Relaxed surfaces of TiO2 (Pbca)

Miller indices refer to the conventional cell with roughly a = 9.2 Å, b = 5.5 Å, c = 5.2 Å. A slab's termination, or an adsorbate's site, needn't be the most stable one. Unless it was free, the lattice is the bulk crystal's, which may come from another functional.

A (210) slab (48 O and 24 Ti atoms), relaxed in r2SCAN:
72
Lattice="5.1353 0 0 0 14.2616 0 0 0 24.1899" pbc="T T F"
O 2.854 2.729 7.411
O 4.849 9.86 7.411
O 0.82 6.371 7.462
O 1.748 13.502 7.462
O 4.218 0.149 8.007
O 3.485 7.28 8.007
O 0.159 3.796 8.167
O 2.409 10.927 8.167
Ti 4.312 2.056 8.27
Ti 4.542 5.624 8.32
Ti 3.391 9.187 8.27
Ti 3.161 12.755 8.32
O 2.738 5.001 8.824
O 4.965 12.132 8.824
Ti 1.88 3.273 8.874
Ti 1.841 6.784 8.915
Ti 0.688 10.404 8.874
Ti 0.727 13.915 8.915
O 0.964 1.523 8.967
O 1.604 8.654 8.967
O 3.495 2.34 9.808
O 4.208 9.471 9.808
O 0.19 6.117 9.852
O 2.378 13.248 9.852
O 1.625 3.507 10.896
O 2.775 6.885 10.861
O 0.943 10.638 10.896
O 4.928 14.016 10.861
O 4.175 4.366 11.645
O 3.527 11.496 11.645
Ti 3.239 2.644 11.743
Ti 4.374 6.239 11.712
Ti 4.464 9.775 11.743
Ti 3.329 13.37 11.712
O 2.37 0.893 11.836
O 0.198 8.024 11.836
Ti 0.671 0.315 12.447
O 4.938 2.066 12.354
Ti 1.897 7.446 12.447
O 2.765 9.197 12.354
Ti 0.762 3.851 12.478
O 0.96 5.725 12.545
Ti 1.806 10.982 12.478
O 1.608 12.855 12.545
O 2.36 3.205 13.328
O 3.511 6.583 13.294
O 0.208 10.336 13.328
O 4.192 13.714 13.294
O 4.945 3.973 14.338
O 2.758 11.103 14.338
O 0.928 0.619 14.382
O 1.64 7.75 14.382
O 3.531 1.436 15.223
O 4.172 8.567 15.223
Ti 3.295 3.306 15.275
Ti 3.255 6.817 15.316
Ti 4.408 10.437 15.275
Ti 4.448 13.948 15.316
O 2.398 5.089 15.366
O 0.17 12.22 15.366
Ti 1.744 0.903 15.92
Ti 0.593 4.466 15.87
Ti 0.823 8.034 15.92
Ti 1.974 11.597 15.87
O 4.976 6.294 16.023
O 2.727 13.425 16.023
O 1.65 2.81 16.183
O 0.918 9.941 16.183
O 4.315 3.719 16.728
O 3.388 10.85 16.728
O 0.287 0.23 16.779
O 2.281 7.361 16.779

A (211) slab (64 O and 32 Ti atoms), relaxed in r2SCAN:
96
Lattice="7.4912 0 0 -0.4505 11.8458 0 0 0 26.3777" pbc="T T F"
O 6.506 0.116 7.484
O 0.064 2.493 7.566
O 7.098 5.301 7.759
O 7.087 8.659 7.979
Ti 0.579 0.83 8.248
Ti 6.319 3.68 8.245
O 1.119 11.022 8.154
O 4.862 2.189 8.395
O 4.494 4.704 8.418
O 4.438 7.62 8.419
Ti 1.088 9.344 8.839
Ti 5.433 0.373 8.871
O 2.077 4.719 8.91
O 1.697 7.216 8.901
Ti 3.327 3.275 9.003
Ti 3.396 6.251 8.998
O 2.152 1.75 9.154
Ti 5.798 8.537 9.222
Ti 0.457 5.771 9.258
O 4.96 10.302 9.293
O 6.98 0.815 9.794
O 6.981 4 9.875
O 6.506 6.836 10.139
O 2.49 9.606 10.246
O 0.002 9.447 10.32
O 4.079 0.267 10.402
O 3.632 3.137 10.747
O 3.638 6.263 10.811
Ti 2.662 1.286 11.021
Ti 4.123 10.239 11.059
O 4.978 8.596 11.157
O 1.01 5.376 11.368
O 1.015 11.753 11.441
O 1.031 2.393 11.596
Ti 5.465 6.813 11.735
Ti 1.236 9.819 11.706
Ti 7.213 0.942 11.845
Ti -0.073 3.873 11.81
O 6.055 2.38 11.925
O 5.62 4.867 12.068
O 5.623 11.204 12.053
Ti 2.386 6.259 12.322
O 1.568 7.953 12.283
Ti 4.478 3.448 12.502
O 2.966 10.25 12.644
O 3.487 1.665 12.728
O 2.966 4.472 13.089
O 4.044 6.945 13.213
O 6.517 7.261 13.165
O 0.104 9.734 13.289
O 0.033 0.696 13.649
O 0.103 3.956 13.734
Ti 6.083 10.758 13.876
O 1.502 6.253 14.094
Ti 0.684 7.947 14.055
O 4.938 3.002 14.325
O 4.941 9.338 14.309
Ti 3.799 1.418 14.533
O 4.506 11.826 14.453
Ti 5.096 7.392 14.642
Ti 3.143 10.333 14.567
Ti 1.834 4.387 14.671
O 2.039 11.813 14.782
O 2.054 2.452 14.937
O 2.06 8.83 15.01
O 5.583 5.61 15.221
Ti 6.438 3.967 15.318
Ti 0.858 1.074 15.357
O 6.923 7.943 15.566
O 6.929 11.069 15.63
O 6.932 2.093 15.975
O 0.58 4.6 16.132
O 3.068 4.758 16.057
O 4.055 7.37 16.238
O 3.58 10.206 16.503
O 4.032 1.545 16.584
O 5.601 3.904 17.085
Ti 2.613 8.435 17.119
O 1.368 0.61 17.224
Ti 4.763 5.669 17.156
Ti 7.165 7.955 17.379
Ti -0.257 10.931 17.375
Ti 5.579 1.987 17.507
Ti 1.982 4.862 17.539
O 1.373 6.99 17.476
O 0.993 9.487 17.468
O 6.15 0.171 17.982
O 6.123 6.586 17.959
O 6.067 9.502 17.96
Ti 2.941 1.53 18.13
Ti 4.242 10.526 18.132
O 1.95 3.183 18.224
O 3.474 5.547 18.399
O 3.463 8.904 18.619
O 3.006 11.713 18.812
O 4.505 2.244 18.894

A (102) slab (80 O and 40 Ti atoms), relaxed in r2SCAN:
120
Lattice="5.454 0 0 0 19.0788 0 0 0 26.4515" pbc="T T F"
O 5.24 0.181 7.061
O 2.941 9.721 7.061
O 1.666 7.166 7.414
O 1.061 16.706 7.414
O 4.612 4.565 7.571
O 4.441 7.302 7.56
O 3.569 14.104 7.571
O 3.74 16.842 7.56
O 2.249 2.201 7.903
O 0.478 11.741 7.903
Ti 0.244 6.097 8
Ti 2.483 15.637 8
Ti 0.61 1.374 8.089
Ti 2.948 8.148 8.139
Ti 2.117 10.913 8.089
Ti 5.233 17.687 8.139
Ti 3.348 3.631 8.448
Ti 4.833 13.17 8.448
O 1.848 4.798 8.558
O 0.879 14.337 8.558
O 4.826 2.316 9.139
O 3.355 11.856 9.139
O 0.972 0.006 9.22
O 1.755 9.545 9.22
O 0.316 6.373 9.839
O 4.549 9.002 9.785
O 2.411 15.912 9.839
O 3.632 18.542 9.785
O 3.038 6.904 9.95
O 5.143 16.444 9.95
O 3.442 4.065 10.303
O 4.739 13.605 10.303
Ti 2.021 5.345 10.351
Ti 0.706 14.885 10.351
Ti 2.245 0.357 10.604
Ti 0.482 9.896 10.604
Ti 4.569 7.489 10.907
Ti 3.612 17.029 10.907
Ti 4.846 2.708 11.033
Ti 3.335 12.247 11.033
O 0.722 4.027 11.101
O 2.005 13.566 11.101
O 0.558 1.271 11.546
O 2.169 10.811 11.546
O 3.263 1.638 11.619
O 4.918 11.178 11.619
O 0.71 8.57 11.7
O 2.017 18.109 11.7
O 2 5.819 12.339
O 3.464 8.292 12.261
O 0.727 15.359 12.339
O 4.717 17.832 12.261
O 4.724 6.134 12.422
O 3.457 15.674 12.422
O 4.539 3.385 12.857
Ti 0.396 4.699 12.935
O 3.642 12.924 12.857
Ti 2.331 14.238 12.935
Ti 0.418 0.04 13
Ti 2.309 9.58 13
Ti 3.123 2.076 13.517
Ti 3.145 6.734 13.451
Ti 5.058 11.616 13.517
Ti 5.036 16.274 13.451
O 1.812 3.39 13.594
O 0.915 12.929 13.594
O 1.997 0.641 14.03
O 0.73 10.18 14.03
O 4.727 0.956 14.113
O 3.454 10.495 14.113
O 1.99 8.022 14.191
O 0.737 17.562 14.191
O 0.536 5.137 14.832
O 4.744 7.745 14.751
O 2.191 14.676 14.832
O 3.437 17.284 14.751
O 3.285 5.504 14.905
O 4.896 15.043 14.905
O 3.449 2.748 15.35
Ti 2.119 4.067 15.418
O 4.732 12.287 15.35
Ti 0.608 13.607 15.418
Ti 0.885 8.825 15.545
Ti 1.842 18.364 15.545
Ti 4.972 6.418 15.847
Ti 3.209 15.958 15.847
Ti 4.748 1.43 16.101
O 0.715 2.71 16.149
Ti 3.433 10.969 16.101
O 2.012 12.249 16.149
O 2.416 9.41 16.501
O 0.311 18.949 16.501
O 3.043 0.402 16.612
O 5.138 9.942 16.612
O 0.905 7.312 16.667
O 1.822 16.851 16.667
O 3.699 6.769 17.231
O 4.482 16.308 17.231
O 2.099 4.459 17.312
O 0.628 13.998 17.312
O 4.575 1.977 17.893
O 3.606 11.516 17.893
Ti 0.621 3.144 18.004
Ti 2.106 12.684 18.004
Ti 2.506 8.166 18.313
Ti 0.221 17.706 18.313
Ti 3.337 5.401 18.362
Ti 4.844 14.941 18.362
Ti 2.971 0.677 18.452
O 4.976 4.573 18.549
Ti 5.21 10.217 18.452
O 3.205 14.113 18.549
O 1.885 2.21 18.88
O 1.013 9.012 18.891
O 0.842 11.75 18.88
O 1.714 18.551 18.891
O 3.788 9.148 19.037
O 4.393 18.687 19.037
O 2.513 6.593 19.39
O 0.214 16.133 19.39

A (121) slab (80 O and 40 Ti atoms), relaxed in r2SCAN:
120
Lattice="10.5251 0 0 -5.0112 10.4939 0 0 0 26.4154" pbc="T T F"
O 3.452 3.17 7.398
O 4.536 5.932 7.396
O 0.424 8.158 7.38
O 1.666 5.54 7.484
O 4.588 0.485 7.625
O 3.89 8.694 7.557
Ti 3.233 4.838 8.149
Ti 0.26 6.495 8.123
Ti -0.919 9.248 8.058
O -1.679 7.222 8.151
Ti 4.315 2.046 8.542
O -2.718 9.692 8.527
O 0.313 2.502 8.614
O -0.949 4.894 8.556
Ti 4.675 7.267 8.588
Ti 3.588 9.943 8.792
Ti -2.471 5.955 9.19
O 8.467 1.32 9.306
Ti -1.284 3.142 9.319
O 4.676 3.942 9.385
O 6.316 6.739 9.506
O 7.461 4.056 9.566
O 3.417 6.445 9.582
O 2.958 1.595 9.672
O 2.052 9.66 9.733
O 4.737 9.07 9.834
O 5.823 1.765 9.877
O 2.068 4.283 9.899
O 0.784 6.95 9.852
O -0.664 9.369 9.879
Ti 1.309 2.517 10.1
Ti -2.465 10.156 10.22
O 0.863 0.647 10.645
Ti 5.907 3.63 10.617
Ti 7.107 0.891 10.892
O -0.426 3.184 10.884
Ti 2.127 5.833 10.93
O -2.026 6.357 10.885
Ti 0.908 8.609 10.896
O -3.374 8.808 11.146
Ti 5.465 9.769 11.488
Ti 6.607 6.946 11.552
O 5.972 5.18 11.785
O 2.262 7.712 11.773
O 8.776 0.115 11.92
O 7.243 2.483 11.886
O 0.987 10.271 11.928
O 3.344 0.401 12.103
O 4.55 3.077 12.093
O 0.554 5.436 12.071
O 5.05 7.832 12.136
O 1.719 2.762 12.173
O 3.338 5.544 12.307
O -0.393 8.158 12.289
Ti -1.027 6.329 12.596
Ti 0.165 3.578 12.833
Ti 3.307 2.078 13.009
O -1.619 4.496 12.958
O -2.868 6.956 13.126
Ti 3.533 7.298 13.195
Ti -0.525 9.861 13.221
O -4.648 10.202 13.29
Ti 4.712 4.586 13.407
O -0.886 2.169 13.457
Ti 7.854 3.086 13.582
Ti 9.047 0.335 13.819
O 4.681 1.121 14.109
O 3.402 9 14.126
O 6.301 3.902 14.242
O 7.465 1.228 14.344
O 3.47 3.587 14.323
O 4.676 6.263 14.312
O -2.042 9.326 14.279
O 0.777 4.181 14.53
O -0.757 6.549 14.495
O 2.021 6.887 14.487
O 2.047 1.485 14.631
O 0.746 9.447 14.642
Ti -2.457 7.389 14.928
Ti -3.598 10.212 14.863
O 6.382 8.35 15.269
O 10.046 0.307 15.53
Ti 5.892 0.832 15.486
O 8.445 3.48 15.531
Ti 0.913 5.773 15.523
Ti 2.101 8.549 15.519
Ti 2.112 3.034 15.798
O 7.157 6.018 15.771
Ti 5.474 7.003 16.195
Ti 6.711 4.147 16.315
O 5.952 2.381 16.517
O 2.197 4.899 16.539
O 3.672 7.789 16.536
O -1.728 8.088 16.582
O 2.224 10.208 16.564
O 5.061 5.069 16.743
O 0.956 7.498 16.682
O 4.603 0.219 16.833
O 0.558 2.608 16.849
O -3.308 10.419 16.909
O 3.344 2.723 17.03
Ti -1.221 3.522 17.097
O -0.447 5.345 17.109
Ti -0.035 0.709 17.225
Ti -0.579 7.215 17.624
O 7.707 4.162 17.802
Ti -1.666 9.891 17.828
O 8.968 1.771 17.86
Ti 3.705 4.619 17.873
O 5.726 7.466 17.889
Ti 7.76 0.169 18.293
Ti 4.787 1.827 18.266
O 4.688 9.936 18.264
Ti 3.927 7.91 18.357
O 3.432 6.179 18.791
O 6.353 1.124 18.931
O -0.882 8.464 18.859
O 3.484 0.732 19.019
O 4.567 3.494 19.017
O 2.585 9 19.036

A (011) slab (48 O and 24 Ti atoms), relaxed in r2SCAN:
72
Lattice="7.4912 0 0 0 9.1873 0 0 0 26.6984" pbc="T T F"
O 0.154 2.743 7.246
O 5.464 4.612 7.429
Ti 1.61 3.445 8.063
O 2.816 4.924 8.221
O 4.867 2.024 8.409
Ti 6.243 3.262 8.376
Ti 4.685 5.598 8.753
O 0.465 4.489 8.99
O 5.884 6.955 8.954
O 2.145 2.148 9.202
O 0.114 9.072 9.276
Ti 3.887 1.366 9.802
Ti 1.75 5.691 9.788
O 5.321 4.396 9.916
O 3.334 6.756 9.874
O 6.91 2.443 10.261
Ti 6.587 7.948 10.306
O 4.981 9.093 10.309
Ti 0.819 1.04 10.463
O 2.555 0.124 10.586
O 0.577 6.71 10.774
O 4.1 2.455 11.221
O 2.119 4.668 11.192
Ti 3.724 7.975 11.282
Ti 5.914 3.416 11.497
O 7.439 0.13 11.787
O 5.375 7.071 11.802
O 1.469 2.154 12.2
O 7.002 4.716 12.236
Ti 2.894 3.411 12.473
O 4.516 4.501 12.557
Ti 1.051 5.81 12.617
O 2.535 7.104 12.603
O 6.07 2.154 12.988
O 4.027 9.143 13.008
Ti 5.582 5.829 13.272
Ti 0.374 1.235 13.426
O 1.929 4.55 13.69
O 7.377 6.748 13.711
Ti 4.905 1.216 14.081
O 3.422 2.51 14.095
O 1.44 9.095 14.142
Ti 3.063 8.005 14.226
O 6.445 0.122 14.462
O 4.487 6.748 14.499
O 0.581 2.477 14.896
O 6.008 4.724 14.912
Ti 0.042 8.01 15.202
Ti 2.232 3.381 15.416
O 3.837 0.074 15.506
O 1.857 7.049 15.477
O 5.379 2.117 15.925
O 3.401 4.718 16.112
Ti 5.138 5.634 16.235
Ti 6.861 3.354 16.392
O 0.976 4.499 16.389
O 6.538 7.037 16.437
O 2.622 2.162 16.824
O 0.635 8.99 16.782
Ti 4.206 1.097 16.911
Ti 2.069 5.959 16.897
O 5.842 4.479 17.423
O 3.811 6.741 17.497
O 0.072 2.361 17.745
O 5.491 9.082 17.708
Ti 1.271 1.004 17.946
O 1.089 6.617 18.29
Ti 7.204 7.856 18.322
O 3.141 0.33 18.478
Ti 4.346 8.039 18.635
O 0.493 0.019 19.27
O 5.802 7.336 19.452

A (112) slab (80 O and 40 Ti atoms), relaxed in r2SCAN:
120
Lattice="10.6843 0 0 -5.116 10.6935 0 0 0 26.0739" pbc="T T F"
O 5.772 0.108 7.349
O 0.351 0.252 7.454
O 1.531 7.227 7.465
O -0.955 8.538 7.676
O 4.738 8.46 7.718
O 8.394 0.815 7.981
O 3.366 1.549 7.954
Ti -1.011 10.394 8.067
Ti 3.038 7.962 8.223
O 6.21 5.765 8.387
Ti -0.07 7.111 8.369
O -0.314 5.222 8.465
Ti 6.077 9.488 8.499
Ti 10.035 1.255 8.631
Ti 6.812 0.387 8.774
O 0.828 2.539 8.829
Ti 5.898 4.034 8.886
O 6.501 2.298 9.013
O -2.75 9.981 9.113
Ti 2.697 2.635 9.176
O 2.228 9.215 9.24
O 4.157 4.005 9.365
O -2.107 6.82 9.608
O 3.216 6.835 9.622
O -0.281 10.57 9.682
O 9.199 2.777 9.751
Ti 0.029 4.105 9.803
O 5.185 10.536 9.766
Ti 6.829 6.451 10.013
O 1.871 4.398 10.088
O 6.172 8.229 10.126
O 0.413 7.369 10.154
O 6.937 4.409 10.315
O 3.098 1.771 10.732
O 7.54 0.749 10.831
Ti 7.644 2.656 10.752
Ti 3.365 5.302 10.789
Ti -1.991 10.387 10.793
Ti 2.044 7.958 10.975
O -0.695 5.013 11.332
O 5.175 6.001 11.308
Ti -1.32 6.805 11.328
O 3.667 8.893 11.439
O -1.514 8.769 11.473
Ti 5.513 9.366 11.533
O -3.634 10.558 11.779
O 5.814 2.542 11.891
O 0.354 2.623 11.86
O -3.049 6.481 11.898
O 2.398 6.409 11.955
O 1.28 9.213 12.12
O 3.483 4.106 12.342
Ti 2.862 10.451 12.339
O 4.259 0.286 12.413
Ti 4.085 2.184 12.415
O 9.785 0.2 12.477
O 8.27 3.039 12.453
Ti 0.663 1.25 13.004
Ti 5.997 6.322 12.951
O 5.942 8.354 13.001
Ti -0.663 3.682 13.07
O -0.374 7.271 13.073
Ti -0.429 9.304 13.123
O 2.415 1.894 13.621
O 0.9 4.733 13.597
O 7.201 0.826 13.732
Ti 6.6 2.748 13.659
O 6.425 4.646 13.661
Ti 2.707 5.175 13.735
O 4.288 6.412 13.954
O 3.171 9.216 14.119
O -0.354 2.309 14.214
O 4.87 2.39 14.183
O -2.067 9.145 14.176
O -1.482 5.068 14.295
Ti 0.055 6.26 14.541
O 1.902 6.732 14.635
O 7.083 6.857 14.601
Ti -3.796 8.82 14.745
O -4.421 10.613 14.742
O 0.394 9.624 14.766
Ti 3.524 7.668 15.099
O 3.145 4.183 15.243
Ti 3.04 2.276 15.322
O 7.586 3.161 15.342
Ti 7.56 5.238 15.281
Ti 2.203 10.324 15.285
O 3.747 0.523 15.759
O -0.604 7.397 15.948
O 5.156 8.257 15.92
O 8.813 0.534 15.986
Ti -1.261 9.175 16.06
Ti -0.029 0.827 16.271
O 1.485 2.155 16.322
O 0.383 5.09 16.308
O 5.85 5.055 16.392
O -3.009 8.806 16.466
O 2.352 8.791 16.452
O 6.527 0.927 16.709
O 3.341 6.41 16.834
Ti 7.987 2.297 16.898
O -2.366 5.645 16.961
O 4.183 2.635 17.061
Ti 4.786 0.898 17.187
O -0.828 2.393 17.244
Ti 3.872 4.545 17.3
Ti 0.649 3.677 17.443
Ti -0.508 6.138 17.575
O -4.802 10.404 17.608
Ti 5.639 8.515 17.705
O -0.641 9.861 17.687
Ti 2.53 7.664 17.851
Ti 6.579 5.232 18.007
O 7.318 3.383 18.12
O 2.29 4.117 18.093
O 6.524 7.087 18.398
O 0.83 7.166 18.356
O -0.351 4.68 18.62
O 4.038 8.399 18.608
O 4.912 4.824 18.725

A (310) slab (64 O and 32 Ti atoms), relaxed in r2SCAN:
96
Lattice="5.1353 0 0 0 18.765 0 0 0 27.1476" pbc="T T F"
O 2.83 1.627 7.479
O 0.251 2.526 8.02
O 1.688 16.776 8.08
Ti 4.298 1.043 8.326
O 4.196 17.808 8.448
O 4.859 13.202 8.734
Ti 1.735 2.066 8.914
Ti 3.124 16.257 9.041
O 0.975 0.486 9.278
O 2.396 14.398 9.256
O 0.834 9.826 9.453
Ti 0.65 17.389 9.457
Ti 3.391 12.732 9.693
O 4.916 15.686 9.693
O 3.484 10.809 9.808
O 3.549 1.482 9.884
O 2.854 6.23 10.106
Ti 0.698 14.004 10.075
Ti 4.556 9.257 10.426
O 1.606 12.337 10.51
O 2.354 16.986 10.477
O 0.177 7.434 10.627
O 1.689 2.955 10.671
Ti 1.853 10.495 10.816
Ti 4.321 5.763 11.072
O 2.751 8.738 11.056
O 4.243 3.874 11.203
O 4.201 13.287 11.159
O 4.917 17.926 11.337
Ti 1.894 7.071 11.441
Ti 3.282 2.2 11.625
O 0.192 10.021 11.847
O 0.982 5.378 11.899
O 0.937 14.643 12.003
O 2.374 0.507 12.09
Ti 0.772 3.572 12.24
Ti 3.319 17.482 12.287
O 4.974 1.75 12.361
O 3.509 6.343 12.527
O 3.521 15.625 12.579
O 2.77 10.959 12.696
Ti 0.672 0.044 12.77
Ti 4.454 13.96 12.999
O 2.408 3.067 13.125
O 1.602 17.128 13.198
O 1.622 7.663 13.374
O 0.192 12.262 13.433
Ti 1.802 15.282 13.49
Ti 4.37 10.487 13.657
O 2.76 13.507 13.715
O 4.189 18.107 13.774
O 4.976 3.938 14.022
O 4.17 8.642 13.95
Ti 1.886 11.81 14.149
Ti 3.24 6.96 14.378
O 0.202 14.811 14.451
O 0.941 0.662 14.621
O 0.953 10.144 14.569
O 2.406 5.254 14.787
Ti 3.34 3.433 14.908
Ti 0.751 8.287 14.861
O 4.942 6.498 15.057
O 3.505 11.127 15.145
O 3.55 1.626 15.248
O 2.76 15.749 15.3
Ti 0.714 4.805 15.523
Ti 4.461 18.699 15.706
O 2.35 7.844 15.811
O 1.675 3.13 15.945
O 1.633 12.483 15.988
Ti 1.754 1.241 16.076
O 0.183 17.032 16.092
Ti 4.42 15.274 16.331
O 4.257 4.05 16.477
O 2.745 18.336 16.521
O 4.173 13.432 16.637
O 4.921 8.784 16.67
Ti 1.988 16.513 16.722
O 0.286 0.774 17.042
Ti 3.265 11.766 17.073
O 0.981 5.523 17.264
O 0.917 14.96 17.339
O 2.348 10.084 17.454
Ti 0.823 13.038 17.454
Ti 3.217 8.38 17.691
O 3.402 15.944 17.694
O 3.543 6.519 17.869
O 4.964 11.372 17.892
Ti 0.556 9.512 18.107
Ti 4.303 4.938 18.234
O 2.291 12.568 18.414
O 1.628 7.962 18.7
Ti 1.731 5.961 18.822
O 2.818 4.479 19.128
O 4.256 8.994 19.068
O 0.263 5.378 19.669

A (010) slab (32 O and 16 Ti atoms), relaxed in r2SCAN:
48
Lattice="5.1353 0 0 0 9.1873 0 0 0 24.5062" pbc="T T F"
O 4.572 4.523 7.185
O 3.131 9.117 7.185
O 2.174 2.496 7.407
O 0.394 7.09 7.407
Ti 0.63 3.374 7.915
Ti 1.938 7.968 7.915
Ti 3.036 1.3 8.455
Ti 4.667 5.894 8.455
O 4.772 2.085 8.731
O 2.931 6.678 8.731
O 1.549 0.101 9.054
O 1.018 4.695 9.054
O 4.165 0.058 10.076
O 3.538 4.652 10.076
O 2.26 2.171 10.178
O 0.308 6.765 10.178
Ti 0.587 1.146 10.45
Ti 1.981 5.74 10.45
Ti 3.216 3.361 11.325
Ti 4.487 7.954 11.325
O 4.882 2.444 11.53
O 2.821 7.038 11.53
O 1.633 4.497 11.717
O 0.935 9.09 11.717
O 4.201 4.497 12.79
O 3.502 9.09 12.79
O 2.314 2.444 12.976
O 0.253 7.038 12.976
Ti 0.648 3.361 13.182
Ti 1.919 7.954 13.182
Ti 3.154 1.146 14.056
Ti 4.549 5.74 14.056
O 4.828 2.171 14.328
O 2.875 6.765 14.328
O 1.597 0.058 14.43
O 0.971 4.652 14.43
O 4.117 0.101 15.452
O 3.586 4.695 15.452
O 2.204 2.085 15.775
O 0.363 6.678 15.775
Ti 0.468 1.3 16.051
Ti 2.099 5.894 16.051
Ti 3.198 3.374 16.591
Ti 4.505 7.968 16.591
O 4.742 2.496 17.099
O 2.961 7.09 17.099
O 2.005 4.523 17.321
O 0.563 9.117 17.321
